Relaxed surfaces of ScVO4 (Cmcm)

Miller indices refer to the conventional cell with roughly a = 5.7 Å, b = 8.4 Å, c = 6.5 Å. A slab's termination, or an adsorbate's site, needn't be the most stable one. Unless it was free, the lattice is the bulk crystal's, which may come from another functional.

A (112) slab with H2O added as an adsorbate (H2O49Sc12V12), relaxed in r2SCAN with the first 24 atoms held:
75
Lattice="10.1662 0 0 -1.2696 11.4585 0 0 0 22.0376" pbc="T T F"
O -0.013 1.658 5.637
O 5.069 1.657 5.638
O 3.202 3.969 6.231
O 8.285 3.969 6.23
V 4.596 3.074 6.545
V 9.678 3.075 6.545
O 3.55 6.938 6.54
O 8.634 6.937 6.54
O -0.584 9.658 6.676
O 4.501 9.658 6.676
O 0.666 4.282 6.861
O 5.752 4.28 6.859
Sc -0.009 0.102 6.987
Sc 5.077 0.101 6.989
Sc 2.187 5.545 7.188
Sc 7.269 5.55 7.19
V -0.639 8.087 7.417
V 4.445 8.086 7.417
O 0.947 7.354 7.841
O 6.03 7.351 7.838
O 2.092 10.822 7.783
O 7.175 10.822 7.783
O 4.306 2.111 7.955
O 9.387 2.11 7.954
O 0.991 0.263 8.74
O 6.03 0.262 8.838
O 3.604 8.293 8.848
O 8.686 8.322 8.844
O 2.448 5.507 9.24
O 7.641 5.574 9.225
V 1.272 11.029 9.213
V 6.339 11.054 9.227
O 6.682 3.017 9.441
O 1.708 2.92 9.543
Sc 6.972 7.618 9.716
Sc -0.007 1.772 9.811
Sc 4.957 1.89 9.819
Sc 1.906 7.59 9.816
O 8.418 0.678 10.193
V 7.584 4.131 10.245
O 1.176 9.617 10.203
O 6.227 9.597 10.213
O 3.361 0.599 10.263
V 2.435 4.15 10.367
O 9.238 3.574 10.52
O 5.515 6.643 10.7
O 0.149 6.967 10.746
O 4.038 3.594 10.775
O 0.827 0.611 11.412
O 2.991 7.286 11.505
O 7.944 8.084 11.65
O 5.646 1.67 11.686
O 7.063 4.288 11.845
O 1.503 4.375 11.789
V 4.566 6.905 12.071
V -0.616 7.532 12.12
Sc 1.054 10.656 12.231
Sc 6.58 9.612 12.316
Sc -0.445 4.256 12.407
Sc 5.137 3.556 12.712
O 0.258 8.861 12.753
O 5.29 8.221 12.897
V 0.107 0.78 13.006
H 2.394 3.477 13.035
O 4.608 5.443 12.991
O 2.734 11.277 13.004
V 5.475 0.696 13.118
O 9.423 6.107 13.099
O 7.96 10.922 13.089
O 9.755 2.447 13.224
O 5.439 11.044 13.216
O 3.142 3.032 13.476
O 1.472 0.331 13.847
H 2.845 2.185 13.837
O 5.503 2.056 14.143
